Relaxed point defects in NiSi (Pnma)

Each is one defect in a periodic cell, named by the atoms that it adds and removes. Nearby atoms may have rearranged, and its site needn't be the most stable one. Unless it was free, the lattice is the bulk crystal's, which may come from another functional.

One interstitial Cl atom (ClNi32Si32), relaxed in r2SCAN with the lattice free:
65
Lattice="-5.2097 -6.7752 5.5917 -5.2097 6.7754 5.5915 -10.4193 0 0" pbc="T T T"
Ni -5.104 0.748 1.034
Ni -10.386 0.768 1.075
Ni -2.55 0.781 1.734
Ni -7.704 0.837 1.771
Si -6.134 -0.865 2.331
Si -11.411 2.435 2.29
Si -5.959 2.409 2.303
Si -11.304 -0.887 2.365
Si -4.299 -2.542 3.142
Si -9.462 -2.542 3.301
Si -4.233 0.81 3.27
Si -9.433 0.879 3.264
Ni -13 -4.281 3.814
Ni -7.846 -4.24 3.85
Ni -13 -0.803 3.814
Ni -7.846 -0.843 3.85
Ni -7.688 2.411 3.907
Ni -13.064 2.541 3.863
Ni -10.395 -4.286 4.548
Ni -5.295 -4.257 4.525
Ni -10.394 -0.798 4.548
Ni -5.295 -0.826 4.525
Ni -5.188 2.558 4.539
Ni -10.483 2.49 4.568
Si -12.059 -5.93 5.129
Si -11.842 -2.542 5.072
Si -6.963 -2.542 5.081
Si -12.059 0.847 5.129
Si -6.847 -5.889 5.161
Ni -14.009 -2.542 5.225
Si -6.847 0.806 5.161
Si -12.138 4.233 5.167
Si -6.787 4.233 5.207
Si -13.995 -4.532 6.009
Si -13.995 -0.551 6.009
Si -8.703 2.585 6.018
Si -8.703 5.881 6.018
Si -8.722 -4.287 6.077
Si -8.722 -0.797 6.077
Si -13.916 2.534 6.079
Si -13.916 5.933 6.079
Ni -10.314 0.944 6.625
Ni -10.381 4.233 6.608
Ni -15.854 -2.542 6.674
Ni -10.299 -2.542 6.688
Ni -15.596 0.924 6.667
Ni -15.516 4.234 6.685
Ni -7.834 -2.542 7.307
Ni -7.76 0.911 7.326
Ni -7.739 4.233 7.341
Ni -12.914 0.855 7.362
Ni -12.974 4.234 7.353
Si -16.621 -0.743 7.881
Si -11.169 -0.717 7.895
Si -11.344 2.557 7.922
Si -16.514 2.579 7.957
Cl -13.28 -2.542 8.291
Si -15.332 -2.542 8.878
Si -9.478 -2.542 8.859
Si -14.642 0.813 8.855
Si -9.443 0.882 8.862
Ni -18.274 -0.849 9.455
Ni -12.898 -0.719 9.498
Ni -10.398 -0.867 10.131
Ni -15.692 -0.799 10.159
